Relaxed structures from a DFT study of these cases:
- an O vacancy with added NH near the interface of amorphous HfO2 on amorphous In2O3
- an O vacancy near the interface of amorphous HfO2 on amorphous In2O3

They can include metastable forms and reference structures, such as a clean host or a free molecule. Learned potentials proposed many of the starting structures, and made any amorphous part.

A periodic cell (HHf40In52NO157, charge +2), relaxed in r2SCAN:
251
Lattice="11 0 0 0 11 0 0 0 26.2338" pbc="T T T"
O 7.808 3.748 0.042
O 10.914 9.476 0.022
O 9.601 7.089 0.191
Hf 7.784 8.079 0.194
Hf 5.884 5.301 0.339
O 5.896 9.38 0.318
In 1.925 5.605 0.382
O 4.11 6.233 0.436
O 0.067 4.532 0.458
In 9.85 0.236 0.61
O 1.097 0.796 0.633
O 7.755 0.925 0.756
O 2.784 3.626 1.005
In 4.196 8.179 1.081
O 2.77 9.664 1.142
In 5.774 0.282 1.427
In 0.835 2.878 1.482
O 3.831 1.213 1.641
O 6.877 6.883 1.563
O 8.766 9.362 1.601
O 9.982 1.941 1.94
O 1.658 7.144 1.893
In 10.873 8.293 1.881
In 8.005 2.821 2.102
O 5.678 4.497 2.158
In 2.185 0.102 2.545
O 6.183 1.948 2.69
In 4.261 3.001 2.724
O 1.112 4.7 2.979
O 4.488 7.395 3.103
O 0.369 10.067 3.236
O 8.32 4.61 3.268
In 7.638 9.227 3.275
O 5.744 10.173 3.304
O 1.474 1.921 3.377
In 6.504 5.962 3.431
In 2.598 6.285 3.51
O 10.009 7.396 3.612
In 10.271 5.318 3.671
In 10.415 1.331 3.965
O 8.388 1.89 4.126
O 3.567 4.478 4.19
O 7.104 7.669 4.444
In 6.498 0.939 4.587
In 4.407 8.929 4.591
O 4.431 2.026 4.684
O 2.861 10.498 4.674
O 10.514 3.361 4.817
In 1.637 3.59 4.776
O 2.453 7.843 4.885
O 8.089 10.354 4.948
In 1.033 9.405 5.231
In 8.404 3.657 5.4
O 6.467 5.13 5.418
In 8.905 7.573 5.503
O 1.275 5.535 5.688
O 10.951 0.477 5.808
In 4.93 3.766 5.798
O 9.324 5.576 5.762
In 3.44 0.902 6.186
O 6.822 2.525 6.171
O 5.457 10.889 6.21
O 10.309 8.833 6.386
O 4.746 8.023 6.478
O 1.933 2.543 6.621
In 9.17 10.59 6.659
In 2.698 6.826 6.793
In 6.038 6.381 7.122
In 10.805 5.158 7.17
O 4.188 5.287 7.173
O 7.659 7.873 7.19
O 1.822 8.655 7.41
In 0.191 1.8 7.539
O 4.389 2.49 7.476
O 9.641 3.261 7.455
In 5.989 9.338 7.682
In 6.152 1.41 7.764
H 3.085 9.894 8.03
O 7.586 10.85 8.085
N 3.341 10.883 8.206
O 1.719 5.355 8.279
O 10.363 0.063 8.428
In 2.972 3.675 8.435
O 10.34 6.758 8.538
O 7.304 5.201 8.621
In 0.138 8.905 8.567
O 4.704 10.848 8.793
O 5.925 7.695 9.036
In 8.24 7.178 9.134
In 8.606 3.511 9.342
O 1.374 2.241 9.369
O 6.578 2.398 9.571
O 9.401 8.915 9.75
O 10.412 4.329 9.895
In 2.19 0.408 9.966
In 0.772 5.871 10.001
In 8.624 10.864 10.023
In 5.954 4.519 10.145
O 3.965 4.162 10.179
O 1.183 9.703 10.394
O 9.255 1.841 10.619
O 6.534 10.089 10.736
In 5.489 0.898 10.784
O 3.398 7.399 11.13
In 5.555 8.051 11.075
In 0.224 2.878 11.156
O 7.837 7.332 11.2
O 7.746 4.291 11.289
O 3.535 1.086 11.36
O 0.347 7.126 11.531
O 1.594 4.711 11.633
O 5.644 5.957 11.664
In 9.585 8.29 11.878
In 3.607 5.428 11.979
In 1.89 8.537 11.987
O 8.892 10.311 12.1
In 8.175 2.624 12.446
O 6.593 1.266 12.466
O 0.988 1.648 12.731
In 7.548 5.904 12.75
O 10.133 3.689 12.861
In 3.002 2.28 13.059
O 4.421 3.726 13.103
In 0.105 5.505 13.085
O 5.755 8.676 13.11
In 7.002 10.325 13.167
O 0.128 9.027 13.319
O 9.392 6.793 13.454
O 3.102 9.088 13.55
In 10.145 10.821 13.684
O 9.194 1.623 14.015
O 3.882 6.123 14.118
O 7.166 3.553 14.186
O 1.491 4.009 14.269
O 3.623 1.043 14.599
Hf 0.084 2.646 14.603
O 6.563 6.097 14.568
Hf 4.514 8.106 14.719
O 8.762 9.378 14.669
Hf 5.346 4.343 14.826
O 0.725 6.478 14.814
In 2.217 10.476 14.801
O 6.85 0.374 15.12
O 0.461 0.569 15.142
Hf 10.415 8.029 15.215
Hf 2.397 5.538 15.539
Hf 7.896 2.246 15.632
O 9.651 3.658 15.647
O 1.18 8.889 15.706
O 6.203 8.501 15.782
O 3.551 3.881 15.908
O 3.845 9.779 16.058
Hf 4.895 0.644 16.202
O 5.865 2.631 16.254
O 9.16 6.55 16.26
O 3.342 7.216 16.323
Hf 7.103 6.874 16.466
Hf 8.027 10.092 16.5
O 9.108 0.847 16.564
O 0.869 2.463 16.593
O 5.668 5.378 16.717
O 10.007 9.372 16.901
Hf 9.361 4.759 17.293
Hf 0.058 0.805 17.429
O 1.722 5.079 17.377
Hf 2.26 8.568 17.367
O 8.013 3.247 17.484
O 6.232 10.767 17.489
O 3.63 1.193 17.626
Hf 2.539 3.146 17.659
O 7.793 8.4 17.747
O 1.477 10.446 17.883
Hf 6.216 4.009 18.017
O 0.645 7.507 18.069
O 7.625 5.639 18.241
O 4.372 3.467 18.545
O 10.588 4.481 18.779
Hf 9.939 8.65 18.835
O 8.48 10.401 18.817
O 10.046 1.606 19.043
O 1.469 1.708 18.954
Hf 6.566 9.706 19.139
O 3.157 9.092 19.166
Hf 1.195 5.856 19.344
O 5.825 7.869 19.32
Hf 2.907 0.186 19.379
O 3.127 6.312 19.533
O 2.113 3.922 19.638
O 9.035 7.234 19.885
O 4.951 10.732 19.925
Hf 0.216 2.965 20.141
O 6.12 4.478 20.081
Hf 7.139 6.422 20.198
O 10.507 9.952 20.247
Hf 8.933 0.621 20.444
Hf 4.087 3.682 20.525
Hf 4.023 7.711 20.454
O 7.198 1.817 20.601
O 0.481 7.467 20.579
O 3.671 1.72 20.78
O 7.191 10.265 21.071
O 0.273 4.937 21.171
O 1.922 10.793 21.214
O 8.43 5.153 21.257
O 9.569 2.516 21.361
O 5.475 6.694 21.443
Hf 5.618 0.799 21.539
Hf 0.861 9.123 21.706
Hf 7.453 3.514 21.835
Hf 9.901 6.551 21.817
O 1.085 2.493 21.997
O 3.196 4.724 21.977
O 7.812 7.605 21.997
O 2.797 8.13 21.991
O 5.371 2.867 22.154
O 9.335 0.151 22.393
O 10.04 8.545 22.613
O 4.266 10.938 22.749
Hf 2.461 1.079 22.841
Hf 8.079 9.57 22.894
Hf 1.321 4.462 22.991
O 0.737 6.513 23.128
O 6.45 4.825 23.156
Hf 10.227 1.833 23.308
Hf 6.428 6.848 23.327
O 8.197 2.824 23.543
O 6.8 0.363 23.556
Hf 4.452 4.398 23.616
O 6.18 8.876 23.625
O 3.018 2.817 23.823
O 4.514 6.466 23.841
O 1.21 9.099 23.798
O 0.811 0.657 23.873
O 9.332 6.275 23.866
Hf 2.638 7.34 23.931
O 10.771 3.701 24.019
O 2.513 5.225 24.495
Hf 5.059 10.322 24.53
Hf 10.524 7.883 24.644
O 8.645 9.016 24.785
O 3.162 0.421 24.875
O 9.353 1.188 25.049
O 3.576 8.876 25
Hf 7.418 1.811 25.115
O 6.908 6.582 25.314
In 9.476 4.829 25.4
O 5.102 3.781 25.452
O 1.331 7.369 25.547
O 5.51 1.067 25.642
Hf 1.793 10.113 25.581
In 3.603 2.213 25.89

A periodic cell (HHf40In52NO157, charge +2), relaxed in r2SCAN:
251
Lattice="11 0 0 0 11 0 0 0 26.2338" pbc="T T T"
O 7.812 3.749 0.034
O 9.594 7.125 0.208
Hf 7.751 8.118 0.183
Hf 5.851 5.344 0.346
O 5.882 9.402 0.307
In 1.935 5.647 0.414
O 0.065 4.588 0.465
O 4.097 6.293 0.467
In 9.863 0.256 0.621
O 1.107 0.852 0.594
O 7.764 0.935 0.758
O 2.786 3.662 1.011
O 2.771 9.707 1.106
In 4.19 8.223 1.16
In 5.786 0.311 1.417
In 0.83 2.921 1.46
O 3.847 1.254 1.622
O 6.833 6.951 1.591
O 8.756 9.356 1.597
In 10.838 8.272 1.802
O 9.979 1.984 1.917
O 1.667 7.2 1.934
In 7.999 2.846 2.089
O 5.687 4.524 2.162
In 2.19 0.16 2.482
O 6.178 1.977 2.696
In 4.26 3.028 2.734
O 1.128 4.746 2.992
O 0.297 10.152 3.074
O 4.425 7.478 3.188
O 1.463 1.954 3.344
O 8.355 4.636 3.254
In 7.627 9.184 3.271
O 5.769 10.176 3.269
In 6.553 5.941 3.445
In 2.559 6.349 3.596
In 10.29 5.342 3.706
O 10.143 7.463 3.69
In 10.402 1.365 3.936
O 8.378 1.898 4.109
O 3.581 4.503 4.21
O 7.185 7.617 4.465
In 6.5 0.909 4.566
O 2.788 10.506 4.586
O 4.392 1.991 4.684
In 4.393 9.011 4.677
O 10.518 3.373 4.811
In 1.655 3.582 4.766
O 8.162 10.315 4.922
O 2.38 7.9 5.046
In 0.906 9.424 4.96
In 8.404 3.638 5.412
O 6.501 5.057 5.416
In 8.976 7.586 5.551
O 1.301 5.52 5.696
O 10.939 0.457 5.753
In 4.93 3.711 5.802
O 9.346 5.571 5.781
O 5.422 10.735 6.088
In 3.401 0.835 6.203
O 6.817 2.449 6.157
O 10.47 8.82 6.436
O 4.754 7.924 6.479
O 1.921 2.533 6.607
In 9.191 10.551 6.661
In 2.765 6.703 6.827
In 6.091 6.333 7.106
In 10.819 5.11 7.191
O 4.252 5.207 7.215
O 7.695 7.869 7.201
O 9.629 3.213 7.43
In 0.2 1.767 7.522
O 4.386 2.43 7.466
In 5.943 9.288 7.701
In 6.139 1.354 7.755
O 2.03 8.307 8
H 2.668 9.1 8.054
N 3.311 10.696 8.1
O 7.581 10.813 8.055
O 1.727 5.264 8.277
O 10.377 0.023 8.407
In 2.972 3.585 8.463
O 10.358 6.753 8.536
O 7.326 5.17 8.61
In 0.121 8.891 8.642
O 4.714 10.823 8.713
O 5.944 7.635 9.04
In 8.241 7.147 9.15
In 8.616 3.474 9.333
O 1.379 2.196 9.361
O 6.593 2.369 9.545
In 2.257 0.328 9.826
O 10.438 4.3 9.841
O 9.366 8.897 9.767
In 0.797 5.861 9.99
In 8.596 10.841 10.026
In 5.956 4.491 10.128
O 3.973 4.101 10.197
O 1.116 9.749 10.446
O 9.265 1.808 10.606
In 5.497 0.852 10.738
O 6.538 10.048 10.701
In 0.243 2.857 11.138
In 5.562 8.011 11.081
O 7.836 7.295 11.215
O 3.405 7.383 11.161
O 3.541 1.002 11.302
O 7.753 4.26 11.265
O 0.344 7.122 11.514
O 1.597 4.702 11.623
O 5.648 5.914 11.665
In 9.574 8.273 11.898
In 3.608 5.404 11.985
In 1.883 8.543 11.975
O 8.873 10.295 12.11
O 6.584 1.24 12.432
In 8.175 2.596 12.428
O 1.018 1.679 12.75
O 10.133 3.678 12.828
In 7.561 5.851 12.755
In 3.056 2.199 12.982
O 4.399 3.704 13.112
In 0.112 5.498 13.086
O 5.743 8.671 13.105
In 6.989 10.315 13.178
O 0.115 9.016 13.329
O 9.393 6.768 13.458
O 3.085 9.081 13.555
In 10.132 10.809 13.692
O 9.196 1.621 14.006
O 3.9 6.109 14.132
O 7.156 3.545 14.157
O 1.445 4.064 14.291
O 3.641 1.023 14.577
Hf 0.093 2.651 14.587
O 6.584 6.08 14.571
Hf 4.5 8.106 14.721
O 8.753 9.368 14.679
Hf 5.335 4.342 14.824
O 0.74 6.516 14.8
In 2.213 10.478 14.801
O 6.849 0.379 15.112
O 0.458 0.569 15.137
Hf 10.421 8.031 15.222
Hf 2.388 5.545 15.541
Hf 7.897 2.256 15.62
O 9.642 3.66 15.633
O 1.175 8.905 15.722
O 6.19 8.494 15.779
O 3.54 3.883 15.911
O 3.838 9.785 16.064
Hf 4.892 0.648 16.197
O 5.863 2.64 16.243
O 9.168 6.554 16.267
O 3.335 7.226 16.323
Hf 7.103 6.874 16.457
Hf 8.026 10.101 16.501
O 9.103 0.857 16.559
O 0.867 2.465 16.587
O 5.66 5.385 16.716
O 10.009 9.395 16.908
Hf 9.363 4.758 17.285
Hf 0.054 0.807 17.424
O 1.711 5.087 17.378
Hf 2.262 8.579 17.374
O 8.008 3.254 17.475
O 6.228 10.769 17.481
O 3.623 1.203 17.616
Hf 2.534 3.153 17.655
O 7.791 8.406 17.744
O 1.479 10.455 17.892
Hf 6.213 4.016 18.013
O 0.642 7.519 18.074
O 7.623 5.644 18.237
O 4.369 3.471 18.547
O 10.582 4.488 18.781
Hf 9.933 8.658 18.832
O 8.47 10.412 18.817
O 10.044 1.613 19.039
O 1.467 1.718 18.953
Hf 6.559 9.717 19.136
O 3.162 9.101 19.176
Hf 1.19 5.864 19.345
O 5.823 7.88 19.331
Hf 2.905 0.199 19.377
O 3.124 6.318 19.531
O 2.11 3.933 19.639
O 9.036 7.236 19.884
O 4.954 10.764 19.909
Hf 0.215 2.974 20.139
O 6.116 4.49 20.077
Hf 7.137 6.43 20.194
O 10.502 9.959 20.243
Hf 8.931 0.632 20.44
Hf 4.081 3.7 20.524
Hf 4.019 7.712 20.462
O 7.201 1.833 20.6
O 0.481 7.473 20.585
O 3.66 1.737 20.788
O 7.184 10.277 21.069
O 0.271 4.947 21.177
O 1.922 10.802 21.21
O 8.424 5.164 21.263
O 9.572 2.524 21.36
Hf 5.618 0.816 21.531
O 5.475 6.695 21.451
Hf 0.857 9.134 21.701
Hf 7.45 3.525 21.839
Hf 9.899 6.559 21.817
O 1.083 2.505 22
O 3.193 4.747 21.979
O 7.807 7.619 21.992
O 2.792 8.131 21.994
O 5.369 2.881 22.152
O 9.337 0.16 22.389
O 10.034 8.554 22.609
O 4.271 10.946 22.738
Hf 2.475 1.1 22.827
Hf 8.074 9.582 22.887
Hf 1.322 4.475 23.001
O 0.723 6.519 23.143
O 6.452 4.832 23.168
Hf 10.236 1.837 23.303
Hf 6.436 6.855 23.33
O 8.207 2.833 23.541
O 6.805 0.371 23.551
Hf 4.449 4.42 23.617
O 6.182 8.883 23.634
O 3.01 2.844 23.82
O 1.196 9.099 23.789
O 0.826 0.655 23.861
O 9.314 6.29 23.873
O 4.521 6.483 23.857
Hf 2.636 7.355 23.941
O 10.775 3.703 24.03
O 2.513 5.248 24.506
Hf 5.056 10.337 24.528
Hf 10.518 7.898 24.639
O 8.638 9.027 24.78
O 3.175 0.455 24.859
O 9.364 1.187 25.044
O 3.56 8.911 24.968
Hf 7.434 1.814 25.109
O 6.912 6.589 25.329
In 9.473 4.833 25.393
O 5.077 3.828 25.468
Hf 1.79 10.147 25.54
O 5.519 1.094 25.632
O 1.321 7.389 25.563
In 3.599 2.243 25.886
O 10.911 9.512 26.224

A periodic cell (HHf40In52NO157, charge +1, net moment 1 μB), relaxed in r2SCAN:
251
Lattice="11 0 0 0 11 0 0 0 26.2338" pbc="T T T"
O 10.889 9.482 0.021
Hf 7.733 8.132 0.181
O 5.849 9.481 0.248
Hf 5.614 5.457 0.33
O 9.529 7.152 0.267
O 10.979 4.552 0.449
In 1.852 5.624 0.466
O 3.914 6.424 0.541
In 9.796 0.216 0.588
O 1.077 0.788 0.57
O 7.722 0.907 0.719
O 2.707 3.649 0.983
O 2.722 9.555 1.174
In 0.76 2.823 1.31
In 5.755 0.351 1.387
In 4.384 8.287 1.369
O 3.794 1.245 1.577
O 6.532 7.185 1.624
O 8.675 9.401 1.615
O 9.911 1.948 1.865
In 10.698 8.403 1.911
In 7.942 2.87 2.04
O 5.566 4.608 2.12
O 1.465 7.156 2.089
In 2.144 0.145 2.456
O 6.115 2.021 2.641
In 4.187 3.045 2.704
O 1.067 5.041 2.872
O 8.217 4.717 3.091
O 1.408 2.042 3.238
O 0.252 10.19 3.159
O 5.689 10.166 3.208
In 7.558 9.194 3.314
O 4.317 7.486 3.361
In 6.449 5.986 3.454
In 10.125 5.405 3.57
O 9.887 7.501 3.636
In 10.324 1.417 3.895
In 2.481 6.452 3.851
O 8.291 2 4.077
O 3.493 4.503 4.181
O 2.8 10.559 4.418
O 7.093 7.637 4.51
In 6.397 0.947 4.561
O 4.367 2.014 4.64
O 10.457 3.489 4.607
In 1.571 3.64 4.699
In 4.347 9.054 4.827
O 8.009 10.427 4.919
In 0.959 9.666 5.177
O 2.334 8.038 5.272
In 8.298 3.667 5.416
O 6.424 5.049 5.406
O 1.296 5.616 5.582
O 9.267 5.582 5.644
In 8.925 7.612 5.607
O 10.765 0.582 5.733
In 4.831 3.722 5.815
In 3.269 0.857 6.109
O 5.222 10.709 6.108
O 6.72 2.431 6.173
O 1.818 2.521 6.444
O 10.403 8.899 6.449
O 4.675 7.933 6.63
In 9.082 10.598 6.669
In 10.753 5.121 7.048
In 2.69 6.74 7.024
H 1.178 0.06 7.238
O 4.215 5.2 7.241
In 6.049 6.351 7.156
O 7.61 7.917 7.199
O 9.554 3.267 7.341
O 4.243 2.341 7.436
N 2.031 10.535 7.405
In 0.164 1.899 7.586
In 6.058 1.38 7.821
In 5.809 9.34 7.856
O 1.585 4.978 8.115
O 7.484 10.803 8.07
O 10.23 0.174 8.383
O 10.137 6.553 8.418
In 2.983 3.569 8.539
O 7.296 5.184 8.6
O 1.765 7.602 8.642
In 0.385 9.134 8.598
O 4.762 10.945 8.918
In 8.269 7.206 9.116
O 5.96 7.647 9.11
O 1.518 2.097 9.309
In 8.667 3.542 9.336
In 2.665 0.234 9.466
O 6.631 2.422 9.553
O 9.557 8.91 9.69
O 10.529 4.246 9.839
In 0.797 5.984 9.782
In 8.688 10.847 9.989
O 4.032 4.166 10.195
In 6.019 4.507 10.168
O 1.358 9.93 10.403
O 9.308 1.835 10.599
In 5.603 0.812 10.767
O 6.671 10 10.831
In 0.361 2.835 11.096
O 3.612 1.038 11.21
O 7.919 7.327 11.203
In 5.653 8.002 11.159
O 7.839 4.298 11.276
O 3.552 7.419 11.259
O 1.65 4.753 11.516
O 0.434 7.151 11.46
O 5.724 5.896 11.737
In 9.686 8.295 11.823
In 1.978 8.603 11.87
In 3.641 5.417 11.978
O 9.01 10.317 12.063
In 8.267 2.611 12.407
O 6.68 1.246 12.451
O 1.06 1.692 12.772
O 10.215 3.697 12.824
In 7.66 5.88 12.754
In 3.136 2.136 12.906
In 0.217 5.528 12.985
O 4.408 3.703 13.119
In 7.112 10.298 13.146
O 5.818 8.673 13.179
O 0.202 9.044 13.307
O 9.487 6.808 13.431
O 3.121 9.074 13.55
In 10.235 10.847 13.642
O 9.254 1.629 14.008
O 7.186 3.521 14.15
O 3.98 6.105 14.173
O 1.5 4.102 14.27
O 3.682 1.009 14.557
Hf 0.152 2.69 14.555
O 6.694 6.05 14.588
O 8.785 9.406 14.634
Hf 4.529 8.124 14.725
Hf 5.375 4.345 14.8
O 0.792 6.524 14.766
In 2.24 10.463 14.78
O 6.882 0.381 15.116
O 0.509 0.586 15.15
Hf 10.454 8.023 15.152
Hf 2.427 5.553 15.535
Hf 7.933 2.248 15.601
O 9.679 3.661 15.632
O 1.189 8.904 15.729
O 6.221 8.479 15.818
O 3.572 3.884 15.923
O 3.859 9.789 16.071
Hf 4.92 0.652 16.178
O 5.892 2.639 16.247
O 9.209 6.556 16.268
O 3.352 7.237 16.342
Hf 7.136 6.855 16.455
Hf 8.049 10.093 16.475
O 9.132 0.842 16.561
O 0.897 2.495 16.587
O 5.683 5.38 16.713
O 10.01 9.358 16.878
Hf 9.399 4.755 17.272
Hf 0.09 0.822 17.39
O 1.746 5.104 17.387
Hf 2.269 8.577 17.376
O 8.038 3.254 17.465
O 6.244 10.755 17.471
O 3.645 1.199 17.609
Hf 2.567 3.163 17.638
O 7.816 8.393 17.774
O 1.491 10.455 17.896
Hf 6.238 4.006 17.998
O 0.661 7.526 18.128
O 7.646 5.634 18.244
O 4.397 3.463 18.554
O 10.609 4.481 18.786
Hf 9.907 8.645 18.797
O 8.479 10.409 18.803
O 1.49 1.716 18.947
O 10.071 1.591 19.03
Hf 6.568 9.701 19.116
O 3.168 9.076 19.198
Hf 2.917 0.19 19.36
Hf 1.211 5.859 19.36
O 5.833 7.864 19.371
O 2.127 3.925 19.645
O 3.154 6.285 19.589
O 9.074 7.2 19.895
O 4.961 10.752 19.899
Hf 0.234 2.958 20.125
O 6.137 4.482 20.083
Hf 7.152 6.418 20.195
O 10.491 9.911 20.25
Hf 8.946 0.611 20.418
Hf 4.084 3.697 20.518
Hf 4.029 7.702 20.502
O 7.207 1.809 20.591
O 0.526 7.433 20.661
O 3.667 1.728 20.781
O 7.186 10.25 21.054
O 0.28 4.926 21.194
O 1.928 10.771 21.204
O 9.583 2.502 21.34
O 8.429 5.151 21.288
Hf 5.62 0.796 21.52
O 5.486 6.666 21.499
Hf 0.851 9.116 21.724
Hf 7.455 3.502 21.82
Hf 9.909 6.543 21.827
O 1.091 2.484 21.994
O 3.195 4.732 22
O 7.814 7.605 21.99
O 5.376 2.866 22.15
O 2.801 8.089 22.051
O 9.331 0.132 22.369
O 10.029 8.53 22.643
O 4.265 10.937 22.728
Hf 2.469 1.065 22.815
Hf 8.06 9.563 22.871
Hf 1.321 4.449 23.011
O 6.469 4.787 23.203
O 0.67 6.465 23.222
Hf 10.241 1.795 23.27
Hf 6.483 6.809 23.354
O 6.798 0.331 23.519
O 8.224 2.805 23.514
Hf 4.457 4.389 23.609
O 6.179 8.839 23.64
O 0.812 0.599 23.81
O 3.014 2.809 23.819
O 1.173 9.034 23.83
O 9.237 6.277 23.897
O 10.779 3.652 24.03
O 4.56 6.432 23.952
Hf 2.643 7.312 23.992
O 2.5 5.218 24.527
Hf 5.045 10.311 24.52
Hf 10.492 7.858 24.679
O 8.612 9.023 24.793
O 3.141 0.4 24.88
O 3.552 8.894 24.936
O 9.362 1.141 25.01
Hf 7.431 1.785 25.079
In 9.406 4.74 25.323
O 6.893 6.562 25.399
O 4.991 3.874 25.509
O 5.49 1.13 25.571
O 1.306 7.372 25.629
Hf 1.807 10.045 25.57
In 3.573 2.223 25.862
O 7.824 3.634 26.201

A periodic cell (HHf40In52NO157, charge +2), relaxed in HSE06:
251
Lattice="11 0 0 0 11 0 0 0 26.2338" pbc="T T T"
O 10.916 9.527 0.024
Hf 7.754 8.152 0.213
Hf 5.643 5.513 0.345
O 9.559 7.172 0.27
O 5.849 9.484 0.303
O 0.051 4.568 0.421
In 1.853 5.689 0.526
O 3.94 6.463 0.536
In 9.882 0.272 0.621
O 1.111 0.876 0.6
O 7.783 0.905 0.753
O 2.768 3.696 1.024
O 2.773 9.715 1.131
In 4.283 8.336 1.333
In 5.785 0.389 1.402
In 0.813 2.939 1.474
O 3.84 1.303 1.624
O 6.626 7.123 1.619
O 8.736 9.366 1.642
O 9.98 1.976 1.928
In 10.782 8.319 1.859
In 8.024 2.87 2.038
O 5.628 4.659 2.142
O 1.533 7.189 2.076
In 2.184 0.189 2.472
O 6.174 2.082 2.63
In 4.24 3.136 2.684
O 1.043 4.703 2.954
O 0.313 10.148 3.082
O 8.344 4.675 3.208
O 4.3 7.645 3.33
In 7.612 9.265 3.317
O 5.77 10.256 3.253
O 1.423 1.95 3.355
In 6.606 5.992 3.429
In 10.277 5.381 3.712
In 2.487 6.463 3.743
O 10.094 7.479 3.74
In 10.373 1.412 3.957
O 8.353 1.966 4.065
O 3.496 4.61 4.191
In 6.47 1.023 4.508
O 7.206 7.665 4.464
O 4.354 2.168 4.597
O 2.784 10.54 4.591
In 1.625 3.608 4.731
In 4.433 9.127 4.828
O 10.488 3.391 4.871
O 8.156 10.426 4.907
In 0.895 9.472 4.964
O 2.357 7.976 5.294
In 8.344 3.677 5.356
O 6.419 5.185 5.4
O 1.2 5.564 5.611
In 8.958 7.574 5.601
O 10.914 0.444 5.728
O 9.264 5.552 5.74
In 4.866 3.847 5.773
O 5.374 10.977 6.033
In 3.405 0.962 6.068
O 6.755 2.577 6.093
O 10.48 8.816 6.441
O 1.888 2.454 6.524
In 9.2 10.534 6.638
O 4.863 8.224 6.653
In 2.543 6.647 6.968
In 10.72 5.001 7.116
In 5.995 6.458 7.088
O 4.179 5.338 7.169
O 7.701 7.88 7.257
O 4.361 2.491 7.4
In 0.201 1.724 7.51
O 9.631 3.134 7.475
In 6.13 1.399 7.65
H 3.141 9.832 7.926
In 6.1 9.31 8.038
O 7.626 10.907 7.974
N 3.292 10.83 8.09
O 1.569 4.942 8.17
O 10.211 6.601 8.435
O 10.427 10.957 8.385
In 2.95 3.489 8.498
O 7.322 5.054 8.61
O 1.794 7.675 8.578
In 0.108 8.814 8.633
O 4.635 10.867 8.643
In 8.244 6.997 9.145
O 5.953 7.446 9.078
O 1.382 2.135 9.351
In 8.648 3.442 9.366
O 6.545 2.282 9.513
O 9.367 8.825 9.739
In 0.832 5.942 9.829
In 2.2 0.315 9.919
O 10.402 4.347 9.952
In 8.65 10.789 9.988
In 5.96 4.412 10.097
O 3.975 4.074 10.166
O 6.537 9.935 10.222
O 1.097 9.753 10.486
O 9.272 1.746 10.599
In 5.564 0.723 10.671
In 0.283 2.925 11.143
In 5.579 7.864 11.085
O 7.843 7.208 11.204
O 3.623 0.936 11.254
O 7.722 4.124 11.291
O 3.459 7.34 11.267
O 1.604 4.751 11.542
O 0.336 7.097 11.458
O 5.666 5.798 11.666
In 9.571 8.21 11.865
In 1.875 8.483 11.934
In 3.613 5.334 11.971
O 8.818 10.195 12.098
O 6.645 1.004 12.367
In 8.165 2.458 12.419
O 1.103 1.715 12.686
In 7.61 5.741 12.713
In 3.146 2.084 12.948
O 10.145 3.652 12.854
In 0.143 5.491 13.024
O 5.689 8.713 12.99
O 4.393 3.646 13.106
O 0.084 8.964 13.323
O 9.406 6.714 13.426
In 7.042 10.197 13.354
O 3.026 9.093 13.524
In 10.123 10.742 13.677
O 9.22 1.553 13.998
O 7.131 3.344 14.145
O 3.917 6.064 14.123
O 1.438 4.077 14.274
Hf 0.112 2.64 14.542
O 6.664 5.894 14.53
O 3.684 0.963 14.579
Hf 4.421 8.069 14.645
O 8.745 9.35 14.7
Hf 5.361 4.251 14.812
O 0.758 6.496 14.778
In 2.206 10.461 14.803
O 0.476 0.563 15.078
O 6.882 0.332 15.166
Hf 10.418 7.965 15.212
Hf 2.399 5.501 15.523
Hf 7.93 2.192 15.647
O 6.145 8.385 15.576
O 9.65 3.576 15.661
O 1.138 8.919 15.745
O 3.554 3.84 15.904
O 3.814 9.758 16.08
Hf 4.904 0.615 16.229
O 9.137 6.48 16.238
O 5.878 2.59 16.272
O 3.31 7.219 16.27
Hf 7.078 6.824 16.396
O 9.167 0.781 16.589
O 0.925 2.454 16.557
Hf 8.063 10.044 16.565
O 5.664 5.336 16.688
O 9.924 9.132 16.957
Hf 9.352 4.724 17.287
Hf 0.1 0.856 17.44
O 1.767 5.065 17.386
Hf 2.301 8.593 17.352
O 8.008 3.217 17.489
O 6.255 10.768 17.506
O 3.612 1.153 17.626
Hf 2.568 3.137 17.656
O 7.523 8.375 17.677
Hf 6.222 3.995 18.016
O 1.403 10.409 17.965
O 0.738 7.48 18.097
O 7.614 5.619 18.234
O 4.391 3.429 18.563
O 10.607 4.481 18.764
O 8.521 10.294 18.836
Hf 10.11 8.626 18.946
O 10.061 1.6 19.041
O 1.483 1.716 18.952
Hf 6.566 9.678 19.145
O 3.176 9.073 19.185
Hf 1.231 5.841 19.341
Hf 2.911 0.174 19.412
O 5.805 7.877 19.452
O 2.129 3.916 19.644
O 3.156 6.282 19.595
O 9.017 7.273 19.873
O 4.96 10.746 19.925
Hf 0.229 2.973 20.145
O 6.12 4.487 20.08
Hf 7.134 6.423 20.21
O 10.544 9.995 20.331
Hf 8.949 0.599 20.443
Hf 4.092 3.696 20.535
Hf 4.016 7.694 20.526
O 7.221 1.822 20.617
O 0.444 7.52 20.568
O 3.67 1.724 20.797
O 7.2 10.272 21.066
O 0.287 4.962 21.165
O 1.96 10.774 21.245
O 8.429 5.166 21.277
O 9.604 2.49 21.35
Hf 5.636 0.802 21.532
O 5.47 6.653 21.515
Hf 7.448 3.519 21.848
Hf 9.894 6.57 21.841
Hf 0.874 9.133 21.78
O 1.109 2.511 21.999
O 3.204 4.735 21.998
O 7.812 7.601 22.013
O 5.379 2.88 22.146
O 2.774 8.105 22.052
O 9.32 0.153 22.397
O 10.025 8.546 22.649
Hf 2.507 1.115 22.833
O 4.287 10.969 22.754
Hf 8.057 9.582 22.903
Hf 1.331 4.491 23.005
O 0.709 6.523 23.144
O 6.465 4.81 23.207
Hf 10.258 1.812 23.287
Hf 6.455 6.838 23.368
O 8.228 2.798 23.52
O 6.811 0.338 23.552
Hf 4.448 4.423 23.635
O 6.173 8.867 23.646
O 0.851 0.627 23.828
O 3.029 2.85 23.844
O 9.308 6.28 23.909
O 1.17 9.069 23.853
O 10.78 3.684 23.996
O 4.548 6.466 23.965
Hf 2.629 7.345 24.019
O 2.5 5.253 24.513
Hf 5.056 10.343 24.549
Hf 10.496 7.897 24.687
O 8.617 9.027 24.803
O 3.183 0.476 24.885
O 3.535 8.951 24.947
O 9.402 1.158 25.032
Hf 7.477 1.791 25.11
In 9.476 4.758 25.342
O 6.906 6.598 25.389
O 5.02 3.914 25.526
O 5.532 1.15 25.612
O 1.283 7.358 25.607
Hf 1.804 10.162 25.563
In 3.597 2.271 25.899
O 7.912 3.633 26.222
